Relaxed structures from a DFT study of these cases:
- perovskite BaTiO3 with 3 Zr for Ti in 8 formula units; one quasi-random cell, stress-free
- perovskite BaZrO3; stress-free

They can include metastable forms, forms that only their symmetry keeps from distorting, and reference structures, such as a clean host or a free molecule. Many lattices were held, and may come from another functional. Learned potentials proposed many of the starting structures, and made any amorphous part.

A crystal, started in the perovskite structure (8 Ba, 24 O, 5 Ti and 3 Zr atoms), loosely relaxed in PBEsol with the lattice free:
40
Lattice="8.1912 -0.0021 -0.0041 -0.0021 8.1726 -0.0024 -0.0041 -0.0024 8.0684" pbc="T T T"
O 4.106 2.044 2.011
Zr 6.149 2.033 2.018
O 0.023 2.051 2.016
Zr 2.051 2.06 2.019
O 6.17 4.078 2.009
O 2.063 4.179 1.996
O 0.092 6.137 1.998
O 4.046 6.136 1.995
Zr 6.124 6.118 2.015
O 2.06 8.123 1.992
O 6.172 8.153 2.012
Ti 2.023 6.144 2.129
O 2.076 6.167 3.994
Ba 4.054 0.007 4.087
O 6.195 1.994 4.123
O 2.103 2.091 4.111
Ba 4.047 4.122 4.093
Ba 8.181 4.096 4.105
O 6.189 6.083 4.109
Ba 8.172 8.15 4.093
O 2.076 0.068 6.031
O 0.106 2.046 6.049
O 2.075 4.184 6.029
O 0.095 6.141 6.031
O 4.162 6.144 6.028
Ti 6.023 6.244 6.049
O 6.159 8.082 6.044
Ti 1.936 1.94 6.052
O 4.175 2.051 6.051
Ti 6.015 2.164 6.058
O 6.16 4.013 6.05
Ti 1.946 6.047 6.129
O 6.199 1.99 7.977
O 2.099 2.089 7.979
Ba 4.032 4.13 8.029
Ba 8.182 4.097 8.024
O 6.186 6.085 7.976
O 2.076 6.165 7.973
Ba 8.181 8.136 8.025
Ba 4.037 8.163 8.029

A crystal, started in the perovskite structure (Ba8Ti5Zr3O24), relaxed in PBEsol with the lattice free:
{"group": "Cm", "cell": {"a": 11.601, "b": 11.548, "c": 8.068, "beta": 90.08}, "sites": [["Ba", "2a", 0.4929, 0, 0.0009], ["Ba", "2a", 0.4945, 0, 0.5117], ["Ba", "2a", 0.4989, 0.5, 0.5145], ["Ba", "2a", 0.4992, 0.5, 0.0002], ["Ba", "4b", 0.2464, 0.247, 0.0005], ["Ba", "4b", 0.2464, 0.2484, 0.513], ["O", "2a", 0.2535, 0, 0.5006], ["O", "2a", 0.2537, 0, 0.9938], ["O", "2a", 0.2563, 0.5, 0.5166], ["O", "2a", 0.2568, 0.5, 0.9943], ["O", "4b", 0.0058, 0.2505, 0.9943], ["O", "4b", 0.006, 0.2505, 0.5149], ["O", "4b", 0.1269, 0.3741, 0.2549], ["O", "4b", 0.1308, 0.3789, 0.7554], ["O", "4b", 0.1313, 0.1203, 0.2529], ["O", "4b", 0.1325, 0.1209, 0.7528], ["O", "4b", 0.3725, 0.1211, 0.2527], ["O", "4b", 0.3777, 0.3752, 0.255], ["O", "4b", 0.3806, 0.1274, 0.7527], ["O", "4b", 0.3823, 0.3697, 0.755], ["Ti", "2a", 0.2347, 0.5, 0.7565], ["Ti", "2a", 0.2381, 0, 0.765], ["Ti", "2a", 0.2474, 0, 0.2692], ["Ti", "4b", 0.4862, 0.2495, 0.7554], ["Zr", "2a", 0.2506, 0.5, 0.2558], ["Zr", "4b", 0.4991, 0.2487, 0.2555]]}

A crystal, started in the perovskite structure (Ba8Ti5Zr3O24), relaxed in r2SCAN+rVV10 with the lattice free:
{"group": "Cm", "cell": {"a": 11.635, "b": 11.585, "c": 8.098, "beta": 90.07}, "sites": [["Ba", "2a", 0.4936, 0, 0.0009], ["Ba", "2a", 0.4952, 0, 0.5114], ["Ba", "2a", 0.4995, 0.5, 0.5142], ["Ba", "2a", 0.4998, 0.5, 0.0001], ["Ba", "4b", 0.247, 0.2471, 0.0005], ["Ba", "4b", 0.2471, 0.2484, 0.5127], ["O", "2a", 0.2532, 0, 0.4999], ["O", "2a", 0.2533, 0, 0.9931], ["O", "2a", 0.2556, 0.5, 0.5168], ["O", "2a", 0.256, 0.5, 0.9942], ["O", "4b", 0.0051, 0.2505, 0.9942], ["O", "4b", 0.0053, 0.2505, 0.5151], ["O", "4b", 0.1264, 0.3745, 0.2551], ["O", "4b", 0.131, 0.3792, 0.7554], ["O", "4b", 0.131, 0.1201, 0.2532], ["O", "4b", 0.1327, 0.1206, 0.7529], ["O", "4b", 0.3721, 0.1211, 0.253], ["O", "4b", 0.3772, 0.3748, 0.2552], ["O", "4b", 0.3808, 0.1278, 0.7528], ["O", "4b", 0.3826, 0.3694, 0.7552], ["Ti", "2a", 0.2347, 0.5, 0.7563], ["Ti", "2a", 0.2382, 0, 0.7653], ["Ti", "2a", 0.248, 0, 0.2696], ["Ti", "4b", 0.4862, 0.2496, 0.7553], ["Zr", "2a", 0.2507, 0.5, 0.2557], ["Zr", "4b", 0.4994, 0.249, 0.2554]]}

A crystal, started in the perovskite structure (Ba8Ti5Zr3O24), relaxed in LDA with the lattice free:
{"group": "Cm", "cell": {"a": 11.482, "b": 11.442, "c": 8.004, "beta": 90.05}, "sites": [["Ba", "2a", 0.4935, 0, 0.0003], ["Ba", "2a", 0.4949, 0, 0.5121], ["Ba", "2a", 0.4995, 0.5, 0.5144], ["Ba", "2a", 0.4999, 0.5, 0.9997], ["Ba", "4b", 0.2469, 0.247, 0], ["Ba", "4b", 0.247, 0.2482, 0.5132], ["O", "2a", 0.2531, 0, 0.5019], ["O", "2a", 0.2533, 0, 0.9949], ["O", "2a", 0.2562, 0.5, 0.5169], ["O", "2a", 0.2567, 0.5, 0.9941], ["O", "4b", 0.0056, 0.2506, 0.9941], ["O", "4b", 0.0058, 0.2506, 0.5152], ["O", "4b", 0.1266, 0.3743, 0.2549], ["O", "4b", 0.1301, 0.3783, 0.7554], ["O", "4b", 0.131, 0.1203, 0.2527], ["O", "4b", 0.1315, 0.1214, 0.7531], ["O", "4b", 0.3719, 0.1208, 0.2527], ["O", "4b", 0.3774, 0.375, 0.2551], ["O", "4b", 0.3798, 0.127, 0.753], ["O", "4b", 0.3815, 0.3703, 0.7551], ["Ti", "2a", 0.2361, 0.5, 0.7563], ["Ti", "2a", 0.2394, 0, 0.7639], ["Ti", "2a", 0.2483, 0, 0.2678], ["Ti", "4b", 0.4875, 0.2498, 0.7554], ["Zr", "2a", 0.2507, 0.5, 0.2558], ["Zr", "4b", 0.4995, 0.2491, 0.2554]]}
